Relaxed structures: Im-3m Mo(110) on Cmcm Sr2Ta2O7(010)

6 cells of Mo(110) on 2 of Sr2Ta2O7(010), with [1-1-1] along [001]; the film is strained by +4.3% and +2.5% in the plane and −2.7% along its normal. The learned potential PET-MAD placed the film on the substrate, for up to three pairs of terminations. DFT then relaxed up to 6 Å on each side of the interface, with the rest of the substrate held and the rest of the film rigid, and the same atoms of each slab alone.

The interface (Mo36O56Sr16Ta16), relaxed in r2SCAN+rVV10:
124
Lattice="0 5.6893 0 -7.9098 0 0 0 0 50.4" pbc="T T F"
O -5.931 2.858 6.641
O -1.976 2.858 6.641
O -5.932 5.657 6.653
O -1.977 5.657 6.653
Sr -3.955 4.257 7.146
Sr 0 4.257 7.146
Ta -5.931 1.418 7.759
Ta -1.976 1.418 7.759
O -3.955 1.422 8.123
O 0 1.422 8.123
O -5.933 0.03 9.49
O -1.978 0.03 9.49
O -5.935 2.824 9.481
O -1.98 2.824 9.481
Sr -7.904 1.424 10.726
Sr -3.95 1.424 10.726
Ta -5.928 4.268 10.714
Ta -1.973 4.268 10.714
O -3.955 4.267 10.922
O 0 4.267 10.922
O -5.932 0 12.204
O -1.977 0 12.204
O -5.932 2.845 12.204
O -1.977 2.845 12.204
O -3.955 1.422 13.485
O 0 1.422 13.485
Ta -5.932 1.422 13.7
Ta -1.977 1.422 13.7
Sr -3.955 4.267 13.659
Sr 0 4.267 13.659
O -5.932 2.893 14.909
O -1.977 2.893 14.909
O -5.932 5.641 14.909
O -1.977 5.641 14.909
O -3.955 4.267 16.268
O 0 4.267 16.268
Ta -5.932 4.267 16.554
Ta -1.977 4.267 16.554
O -5.932 2.907 17.826
O -1.977 2.907 17.826
O -5.932 5.627 17.826
O -1.977 5.627 17.826
Sr -3.955 1.422 17.992
Sr 0 1.422 17.992
Sr -5.932 4.267 20.008
Sr -1.977 4.267 20.008
O -3.955 0.062 20.174
O 0 0.062 20.174
O -3.955 2.783 20.174
O 0 2.783 20.174
Ta -3.955 1.422 21.445
Ta 0 1.422 21.445
O -5.932 1.422 21.732
O -1.977 1.422 21.732
O -3.955 0.048 23.091
O 0 0.048 23.091
O -3.955 2.796 23.091
O 0 2.796 23.091
Sr -5.932 1.422 24.341
Sr -1.977 1.422 24.341
Ta -3.955 4.267 24.299
Ta 0 4.267 24.299
O -5.932 4.267 24.515
O -1.977 4.267 24.515
O -3.955 0 25.796
O 0 0 25.796
O -3.955 2.845 25.796
O 0 2.845 25.796
Ta -3.955 1.422 27.22
O -1.978 1.38 27.184
Ta 0 1.422 27.205
O -5.932 1.464 27.183
Sr -5.918 4.264 27.215
Sr -1.991 4.268 27.214
O -3.91 2.854 28.586
O -0.055 2.861 28.572
O -7.853 5.677 28.577
O -3.999 5.681 28.587
O -5.922 4.158 29.87
O -1.986 4.374 29.869
Ta -7.909 4.266 30.076
Ta -3.954 4.266 30.138
Sr -2.003 1.382 30.208
Sr -5.905 1.458 30.209
O -7.867 0.037 31.342
O -0.042 2.8 31.336
O -4.039 0.049 31.365
O -3.867 2.793 31.365
Mo -7.908 1.422 33.05
Mo -7.905 4.26 33.097
Mo -5.2 0.46 33.271
Mo -2.705 2.379 33.27
Mo -5.204 3.301 33.25
Mo -2.702 5.224 33.25
Mo -1.295 0.47 35.24
Mo -6.609 2.367 35.242
Mo -3.952 1.419 35.31
Mo -1.289 3.318 35.254
Mo -3.952 4.263 35.306
Mo -6.614 5.21 35.253
Mo -7.907 1.418 37.431
Mo -5.279 3.31 37.45
Mo -7.907 4.263 37.431
Mo -2.624 5.216 37.449
Mo -5.276 0.462 37.453
Mo -2.628 2.374 37.452
Mo -1.315 0.47 39.594
Mo -3.952 1.418 39.594
Mo -6.588 2.366 39.594
Mo -1.315 3.315 39.594
Mo -3.952 4.263 39.594
Mo -6.588 5.211 39.594
Mo -5.268 0.47 41.785
Mo -7.905 1.419 41.785
Mo -2.632 2.367 41.785
Mo -5.268 3.315 41.785
Mo -7.905 4.263 41.785
Mo -2.632 5.212 41.785
Mo -1.312 0.469 43.813
Mo -3.948 1.417 43.813
Mo -6.585 2.365 43.813
Mo -1.312 3.313 43.813
Mo -3.948 4.262 43.813
Mo -6.585 5.21 43.813

The strained slab of Im-3m Mo(110) alone (Mo36), relaxed in r2SCAN+rVV10:
36
Lattice="0 5.6893 0 -7.9098 0 0 0 0 24" pbc="T T F"
Mo -5.27 0.467 6.712
Mo -7.907 1.416 6.712
Mo -2.634 2.362 6.712
Mo -5.269 3.31 6.712
Mo -7.907 4.258 6.713
Mo -2.633 5.207 6.713
Mo -1.314 0.466 8.723
Mo -3.951 1.414 8.723
Mo -6.588 2.363 8.723
Mo -1.314 3.311 8.723
Mo -3.951 4.259 8.723
Mo -6.588 5.207 8.723
Mo -5.27 0.466 10.915
Mo -7.906 1.415 10.915
Mo -2.634 2.363 10.915
Mo -5.269 3.312 10.915
Mo -7.907 4.259 10.915
Mo -2.633 5.208 10.915
Mo -1.316 0.467 13.066
Mo -3.952 1.415 13.066
Mo -6.589 2.363 13.066
Mo -1.316 3.311 13.066
Mo -3.952 4.26 13.066
Mo -6.589 5.208 13.066
Mo -5.269 0.467 15.258
Mo -7.905 1.415 15.258
Mo -2.632 2.363 15.258
Mo -5.269 3.312 15.258
Mo -7.905 4.26 15.258
Mo -2.632 5.208 15.258
Mo -1.312 0.465 17.286
Mo -3.949 1.413 17.286
Mo -6.585 2.362 17.286
Mo -1.312 3.31 17.286
Mo -3.949 4.258 17.286
Mo -6.585 5.206 17.286
